Relaxed structures from a DFT study of F on O's site in a stack of monoclinic HfO2(010) between TiN(001) electrodes

They can include metastable forms and reference structures, such as a clean host or a free molecule. Learned potentials proposed many of the starting structures, and made any amorphous part.

A periodic cell (FHf56N60O111Ti60), relaxed in r2SCAN:
288
Lattice="10.59 0 0 3.6134 10.0883 0 0.1023 0.1834 29.9502" pbc="T T T"
Ti 3.294 1.367 0.036
Ti 8.028 4.886 0.036
N 5.958 5.287 0.018
Ti 3.89 5.785 0.007
N 12.418 6.141 0.023
Ti 10.398 6.568 0.002
Ti 6.276 7.396 0.026
Ti 8.649 9.084 0.022
N 6.575 9.461 0.017
N 9.414 0.232 0.065
Ti 7.372 0.644 0.064
N 5.309 1.074 0.067
Ti 9.699 2.344 0.077
Ti 5.707 3.16 0.064
Ti 1.477 4.104 0.07
N 10.709 8.652 0.063
Ti 4.477 9.825 0.071
Ti 12.694 8.236 0.161
N 7.377 0.667 2.143
N 3.266 1.494 2.091
Ti 1.21 1.913 2.094
N 9.746 2.357 2.12
Ti 7.695 2.781 2.123
N 5.638 3.185 2.114
Ti 3.582 3.615 2.068
N 1.523 4.021 2.114
Ti 10.067 4.467 2.111
N 8.006 4.874 2.106
Ti 5.952 5.293 2.112
N 3.896 5.704 2.1
Ti 12.42 6.11 2.139
N 10.371 6.553 2.128
Ti 8.315 6.969 2.111
N 6.27 7.377 2.103
Ti 4.223 7.788 2.082
N 12.737 8.229 2.13
N 8.622 9.065 2.133
Ti 6.583 9.472 2.126
N 4.512 9.9 2.117
Ti 9.429 0.265 2.155
Ti 5.315 1.072 2.156
Ti 10.658 8.645 2.168
N 9.433 0.247 4.238
N 5.323 1.088 4.242
Ti 3.265 1.511 4.212
N 1.214 1.924 4.201
Ti 9.747 2.352 4.22
N 7.69 2.773 4.235
Ti 5.632 3.2 4.207
N 3.581 3.602 4.217
Ti 1.526 4.032 4.215
N 10.059 4.452 4.246
Ti 8.006 4.875 4.244
N 5.949 5.283 4.232
Ti 3.899 5.697 4.24
N 12.429 6.128 4.249
N 8.317 6.969 4.249
Ti 6.261 7.376 4.243
N 4.206 7.802 4.209
N 6.571 9.486 4.237
Ti 4.511 9.902 4.215
Ti 7.384 0.671 4.262
Ti 10.367 6.552 4.275
Ti 12.737 8.23 4.251
N 10.681 8.656 4.271
Ti 8.632 9.056 4.258
Ti 9.448 0.256 6.333
Ti 5.325 1.108 6.327
N 3.267 1.505 6.322
Ti 1.225 1.94 6.289
N 9.747 2.35 6.325
Ti 7.675 2.783 6.342
Ti 3.578 3.592 6.343
N 1.529 4.027 6.336
N 3.891 5.699 6.342
N 6.259 7.377 6.335
Ti 4.21 7.795 6.325
N 12.744 8.237 6.339
N 4.517 9.909 6.314
N 7.386 0.678 6.367
N 5.627 3.191 6.385
Ti 10.061 4.451 6.398
N 7.996 4.866 6.356
Ti 5.94 5.271 6.355
Ti 12.426 6.127 6.376
N 10.376 6.553 6.357
Ti 8.325 6.962 6.402
Ti 10.673 8.659 6.401
N 8.629 9.082 6.352
Ti 6.575 9.485 6.36
Ti 7.393 0.8 8.421
Ti 3.251 1.524 8.389
N 1.224 1.932 8.362
Ti 9.795 2.293 8.378
Ti 1.551 3.981 8.389
Ti 7.925 4.766 8.409
Ti 3.901 5.688 8.403
Ti 10.425 6.537 8.387
Ti 6.182 7.357 8.381
N 4.209 7.805 8.409
Ti 12.828 8.288 8.377
Ti 8.616 9.188 8.372
Ti 4.515 9.93 8.367
N 9.465 0.257 8.502
N 5.326 1.099 8.46
N 7.675 2.779 8.459
N 3.544 3.584 8.484
N 8.345 6.968 8.542
N 6.574 9.465 8.537
Ti 5.576 3.144 8.583
N 10.05 4.444 8.582
N 5.933 5.27 8.58
N 12.44 6.165 8.568
N 10.67 8.689 8.563
O 3.186 1.355 10.45
O 9.937 2.274 10.481
O 3.839 5.592 10.521
O 6.379 7.329 10.502
O 4.52 9.889 10.456
O 7.706 0.654 10.556
O 5.248 3.341 10.643
O 12.095 4.247 10.607
O 7.974 4.932 10.6
O 12.65 8.355 10.573
Hf 10.002 4.179 10.749
O 10.445 6.579 10.709
Hf 8.338 6.918 10.651
O 8.585 8.996 10.749
Hf 10.651 8.96 10.698
Hf 6.433 9.509 10.736
Hf 12.625 6.311 10.849
Hf 9.708 0.351 11.108
Hf 5.74 5.235 11.225
Hf 3.236 3.101 11.322
O 5.267 6.654 12.595
O 1.717 2.729 12.733
O 9.714 4.217 12.809
O 4.122 4.27 12.849
O 11.003 9.033 12.823
O 3.344 9.12 12.836
O 6.287 9.336 12.825
O 9.339 1.407 12.899
O 4.207 1.709 12.872
O 6.763 4.288 12.888
O 12.577 6.18 12.871
O 8.517 6.809 12.865
Hf 10.741 2.732 13.833
Hf 5.442 3.027 13.848
Hf 4.813 8.062 13.75
Hf 9.88 7.82 13.96
Hf 8.242 5.024 14.105
Hf 3.742 0.291 14.229
Hf 12.684 9.976 14.223
Hf 2.894 5.173 14.287
O 5.551 1.2 14.893
O 10.755 1.04 14.975
O 9.981 6.145 14.961
O 4.482 6.265 15.009
O 8.584 8.848 15.136
O 1.5 3.816 15.255
O 6.832 3.763 15.344
O 4.214 3.718 15.406
O 9.44 3.719 15.367
O 3.298 8.733 15.431
O 11.241 8.733 15.392
O 5.966 8.862 15.358
O 7.279 6.256 15.588
O 8.166 1.133 15.695
O 2.808 1.236 15.68
O 12.594 6.201 15.854
Hf 6.443 0.163 16.375
Hf 10.881 5.111 16.44
Hf 5.585 5.198 16.363
Hf 4.711 10.149 16.452
Hf 8.172 2.876 16.817
Hf 7.306 7.918 16.793
Hf 12.557 7.963 16.817
Hf 2.867 2.91 16.858
O 1.146 1.83 17.513
O 6.441 1.832 17.512
O 5.599 6.902 17.524
O 10.913 6.845 17.589
O 8.748 9.293 17.77
O 9.596 4.246 17.891
O 4.297 4.312 17.9
O 6.951 4.283 17.95
O 3.455 9.205 17.932
O 1.661 4.264 17.987
O 6.125 9.332 17.977
O 11.386 9.329 17.989
O 9.079 1.799 18.328
O 3.802 1.855 18.315
O 8.238 6.861 18.29
F 2.932 6.809 18.353
Hf 5.558 2.913 18.992
Hf 10.799 2.862 19.011
Hf 9.947 7.93 18.997
Hf 4.761 7.958 19.08
Hf 3.799 0.124 19.427
Hf 8.229 5.121 19.436
Hf 2.955 5.007 19.518
Hf 12.666 10.178 19.459
O 10.811 1.122 20.081
O 5.545 1.162 20.09
O 4.643 6.178 20.085
O 9.938 6.203 20.125
O 1.531 3.717 20.476
O 6.822 3.749 20.469
O 9.46 3.727 20.545
O 3.322 8.763 20.539
O 5.973 8.818 20.467
O 8.606 8.819 20.529
O 11.247 8.791 20.489
O 4.181 3.728 20.588
O 2.892 1.145 20.914
O 7.277 6.217 20.861
O 12.626 6.195 20.879
O 8.174 1.143 20.965
Hf 1.124 0.152 21.611
Hf 5.62 5.147 21.615
Hf 10.888 5.134 21.574
Hf 10.046 10.211 21.619
Hf 7.329 7.914 22.009
Hf 12.631 7.923 22.028
Hf 2.905 2.825 22.092
Hf 8.23 2.852 22.12
O 1.161 1.856 22.693
O 10.945 6.822 22.737
O 5.589 6.886 22.698
O 6.465 1.798 22.818
O 9.609 4.34 23.015
O 3.45 9.388 23.04
O 1.751 4.258 23.093
O 4.323 4.275 23.109
O 6.945 4.256 23.097
O 6.134 9.335 23.071
O 8.74 9.334 23.082
O 11.418 9.299 23.11
O 8.269 6.845 23.414
O 9.275 1.83 23.539
O 3.742 1.817 23.623
O 2.964 6.945 23.56
Hf 10.881 3.06 24.235
Hf 9.951 7.895 24.174
Hf 4.71 8.105 24.185
Hf 5.471 2.9 24.293
Hf 3.011 5.211 24.567
Hf 8.171 5.154 24.614
Hf 7.348 10.06 24.651
Hf 12.625 10.106 24.662
O 5.215 1.237 25.53
O 11.859 4.795 25.46
O 4.712 6.536 25.518
O 0.903 1.834 25.634
O 9.378 3.78 25.621
O 6.801 3.904 25.606
O 9.621 6.348 25.575
O 8.567 8.705 25.587
O 11.159 8.875 25.562
O 5.871 9.059 25.612
O 4.135 3.934 25.712
O 3.304 8.858 25.682
O 7.991 1.343 25.772
Hf 10.014 10.14 26.636
Hf 6.034 5.426 26.926
Hf 10.522 4.855 27.069
Hf 7.911 2.854 27.243
Hf 8.495 7.268 27.254
Hf 4.54 8.104 27.275
Hf 1.165 1.818 27.639
O 8.131 5.061 27.723
O 6.426 7.356 27.747
O 3.187 1.803 27.786
Hf 3.719 3.729 27.792
O 4.12 5.906 27.841
O 9.878 2.8 27.879
O 5.838 3.508 27.885
O 1.644 4.033 27.876
O 10.386 6.652 27.924
O 4.498 9.981 27.927
O 8.901 9.156 27.979
O 7.336 1.069 28.06
N 4.278 7.985 29.726
N 1.287 2.058 29.885
N 7.808 2.971 29.887
N 3.687 3.779 29.893
N 10.165 4.649 29.935
N 8.417 7.151 29.863

A periodic cell (FHf56N60O111Ti60), relaxed in HSE06:
288
Lattice="10.59 0 0 3.6134 10.0883 0 0.1023 0.1834 29.9502" pbc="T T T"
N 10.06 4.472 0.002
Ti 3.904 5.814 0.034
N 12.413 6.143 0.046
Ti 10.393 6.567 0.018
N 6.575 9.467 0.042
N 9.413 0.23 0.096
Ti 7.366 0.645 0.081
N 5.302 1.072 0.091
Ti 3.3 1.347 0.066
Ti 9.676 2.341 0.115
Ti 5.724 3.167 0.101
Ti 12.056 4.127 0.109
Ti 8.035 4.892 0.072
N 5.954 5.29 0.057
Ti 6.266 7.394 0.065
N 10.709 8.649 0.094
Ti 8.656 9.078 0.054
Ti 4.474 9.799 0.098
Ti 12.691 8.234 0.203
N 3.267 1.492 2.097
Ti 1.219 1.919 2.114
N 9.747 2.357 2.133
Ti 7.692 2.786 2.129
N 5.636 3.187 2.124
Ti 3.577 3.622 2.081
N 1.524 4.017 2.129
Ti 10.073 4.471 2.115
N 8.004 4.874 2.123
Ti 5.953 5.293 2.137
N 3.897 5.701 2.114
N 10.371 6.553 2.14
Ti 8.311 6.969 2.131
N 6.274 7.373 2.126
Ti 4.231 7.784 2.065
N 8.618 9.064 2.146
Ti 6.596 9.468 2.15
N 4.51 9.903 2.128
Ti 9.423 0.271 2.176
N 7.378 0.665 2.15
Ti 5.309 1.067 2.178
Ti 12.416 6.097 2.155
N 12.735 8.231 2.15
Ti 10.643 8.639 2.185
N 9.434 0.245 4.232
N 5.324 1.086 4.239
Ti 3.257 1.515 4.211
N 1.214 1.92 4.199
Ti 9.748 2.348 4.209
N 7.693 2.769 4.236
Ti 5.643 3.212 4.192
N 3.583 3.599 4.212
Ti 1.519 4.038 4.196
N 10.06 4.449 4.246
N 5.949 5.281 4.228
N 12.43 6.126 4.248
N 8.316 6.966 4.249
N 4.206 7.8 4.214
N 6.57 9.487 4.236
Ti 4.493 9.888 4.222
Ti 7.405 0.677 4.28
Ti 8.012 4.867 4.254
Ti 3.901 5.7 4.257
Ti 10.369 6.543 4.3
Ti 6.248 7.362 4.254
Ti 12.743 8.23 4.254
N 10.682 8.657 4.269
Ti 8.641 9.042 4.254
Ti 9.448 0.252 6.311
Ti 5.322 1.101 6.298
N 3.268 1.501 6.309
Ti 1.237 1.95 6.258
N 9.751 2.347 6.31
Ti 7.672 2.781 6.332
Ti 3.578 3.593 6.32
N 1.533 4.02 6.318
N 7.998 4.864 6.342
Ti 5.943 5.269 6.335
N 3.891 5.697 6.327
N 10.376 6.551 6.336
N 6.261 7.37 6.321
Ti 4.214 7.78 6.323
N 12.744 8.235 6.324
N 8.633 9.079 6.33
Ti 6.598 9.475 6.348
N 4.523 9.906 6.302
N 7.388 0.67 6.353
N 5.628 3.189 6.37
Ti 10.071 4.456 6.401
Ti 12.416 6.117 6.363
Ti 8.331 6.963 6.387
Ti 10.654 8.649 6.392
N 1.23 1.935 8.332
Ti 9.812 2.27 8.348
Ti 10.433 6.522 8.345
Ti 6.165 7.356 8.345
Ti 12.859 8.302 8.341
Ti 8.613 9.202 8.341
Ti 4.517 9.935 8.332
Ti 7.401 0.814 8.38
N 5.331 1.09 8.433
Ti 3.257 1.534 8.361
N 7.678 2.774 8.442
Ti 1.557 3.954 8.362
Ti 7.908 4.736 8.373
Ti 3.913 5.665 8.366
N 4.209 7.8 8.399
N 9.466 0.251 8.474
N 3.54 3.581 8.456
N 5.935 5.267 8.547
N 12.44 6.16 8.541
N 8.354 6.962 8.514
N 10.671 8.679 8.533
N 6.578 9.46 8.514
Ti 5.562 3.142 8.561
N 10.052 4.435 8.562
O 3.187 1.352 10.421
O 9.939 2.263 10.445
O 4.524 9.889 10.423
O 7.717 0.641 10.523
O 3.845 5.596 10.487
O 6.384 7.322 10.473
O 12.649 8.349 10.544
O 5.237 3.347 10.612
O 12.099 4.235 10.577
O 7.976 4.927 10.573
Hf 8.341 6.907 10.605
Hf 10.003 4.167 10.717
O 10.445 6.575 10.674
O 8.586 8.982 10.709
Hf 10.654 8.954 10.658
Hf 6.436 9.502 10.706
Hf 12.628 6.302 10.811
Hf 9.713 0.343 11.082
Hf 5.731 5.235 11.21
Hf 3.236 3.085 11.321
O 5.273 6.657 12.579
O 1.715 2.739 12.729
O 9.705 4.205 12.789
O 4.125 4.266 12.836
O 12.586 6.157 12.835
O 8.53 6.806 12.848
O 10.987 9.019 12.795
O 3.345 9.112 12.831
O 6.292 9.341 12.809
O 9.36 1.399 12.878
O 4.209 1.713 12.866
O 6.758 4.283 12.879
Hf 4.822 8.061 13.736
Hf 10.738 2.738 13.824
Hf 5.438 3.034 13.848
Hf 9.878 7.824 13.949
Hf 8.244 5.031 14.084
Hf 3.735 0.296 14.224
Hf 12.695 9.984 14.215
Hf 2.891 5.177 14.271
O 5.531 1.209 14.899
O 10.742 1.05 14.977
O 9.971 6.148 14.954
O 4.476 6.272 14.997
O 8.583 8.857 15.126
O 1.496 3.825 15.252
O 6.825 3.776 15.34
O 5.966 8.874 15.349
O 4.206 3.733 15.4
O 9.433 3.728 15.356
O 3.299 8.748 15.43
O 11.242 8.746 15.378
O 7.27 6.262 15.581
O 8.15 1.143 15.678
O 2.795 1.243 15.672
O 12.58 6.211 15.832
Hf 6.442 0.169 16.37
Hf 10.879 5.119 16.432
Hf 5.583 5.206 16.358
Hf 4.71 10.156 16.45
Hf 8.167 2.88 16.81
Hf 7.303 7.918 16.79
Hf 12.552 7.966 16.808
Hf 2.864 2.912 16.856
O 1.153 1.83 17.52
O 6.45 1.832 17.517
O 5.603 6.905 17.524
O 10.915 6.85 17.584
O 8.749 9.29 17.767
O 9.595 4.243 17.886
O 4.297 4.306 17.902
O 6.951 4.279 17.949
O 3.456 9.201 17.932
O 1.66 4.261 17.986
O 6.124 9.328 17.977
O 11.387 9.325 17.983
O 9.086 1.8 18.318
O 3.81 1.855 18.31
F 2.935 6.805 18.341
O 8.242 6.863 18.286
Hf 5.556 2.912 18.994
Hf 10.794 2.864 19.012
Hf 9.944 7.93 18.997
Hf 4.76 7.96 19.083
Hf 3.798 0.13 19.428
Hf 8.228 5.125 19.436
Hf 2.953 5.011 19.52
Hf 12.666 10.183 19.458
O 10.799 1.129 20.091
O 5.535 1.166 20.099
O 4.635 6.182 20.092
O 9.93 6.205 20.129
O 1.527 3.727 20.482
O 9.456 3.736 20.545
O 6.817 3.759 20.473
O 3.318 8.771 20.538
O 5.97 8.826 20.469
O 8.603 8.826 20.531
O 11.245 8.802 20.488
O 4.176 3.736 20.595
O 2.881 1.15 20.914
O 7.269 6.219 20.861
O 12.616 6.197 20.88
O 8.167 1.148 20.967
Hf 1.122 0.156 21.616
Hf 5.621 5.148 21.623
Hf 10.885 5.138 21.581
Hf 10.047 10.215 21.625
Hf 7.327 7.91 22.014
Hf 12.629 7.922 22.032
Hf 2.901 2.825 22.101
Hf 8.231 2.85 22.132
O 1.168 1.852 22.71
O 10.95 6.823 22.745
O 5.598 6.884 22.709
O 6.474 1.797 22.831
O 9.612 4.327 23.02
O 3.448 9.38 23.042
O 1.751 4.253 23.11
O 4.324 4.268 23.122
O 6.946 4.251 23.11
O 6.132 9.33 23.076
O 8.74 9.326 23.088
O 11.415 9.293 23.115
O 8.276 6.843 23.42
O 3.753 1.816 23.628
O 9.278 1.828 23.559
O 2.97 6.942 23.562
Hf 9.948 7.894 24.185
Hf 4.705 8.107 24.194
Hf 5.47 2.899 24.311
Hf 10.883 3.06 24.256
Hf 3.015 5.212 24.58
Hf 8.171 5.158 24.631
Hf 7.354 10.057 24.652
Hf 12.615 10.106 24.673
O 5.212 1.232 25.541
O 11.87 4.81 25.483
O 4.692 6.555 25.546
O 9.386 3.791 25.639
O 6.81 3.893 25.625
O 9.617 6.353 25.594
O 8.574 8.713 25.602
O 11.153 8.881 25.569
O 5.875 9.059 25.616
O 0.923 1.874 25.675
O 4.151 3.954 25.735
O 3.31 8.876 25.686
O 7.995 1.333 25.808
Hf 10.011 10.139 26.656
Hf 6.032 5.423 26.933
Hf 10.526 4.855 27.088
Hf 7.91 2.857 27.275
Hf 8.49 7.265 27.27
Hf 4.555 8.115 27.285
Hf 1.165 1.828 27.687
O 8.124 5.06 27.745
O 3.186 1.817 27.841
Hf 3.717 3.742 27.834
O 6.425 7.352 27.766
O 9.877 2.808 27.908
O 5.835 3.522 27.913
O 1.643 4.036 27.908
O 4.133 5.908 27.872
O 10.376 6.648 27.951
O 8.909 9.144 28.004
O 4.505 9.983 27.955
O 7.322 1.073 28.088
N 4.273 7.988 29.746
N 1.284 2.058 29.918
N 7.807 2.97 29.905
N 3.685 3.785 29.923
N 8.419 7.148 29.899
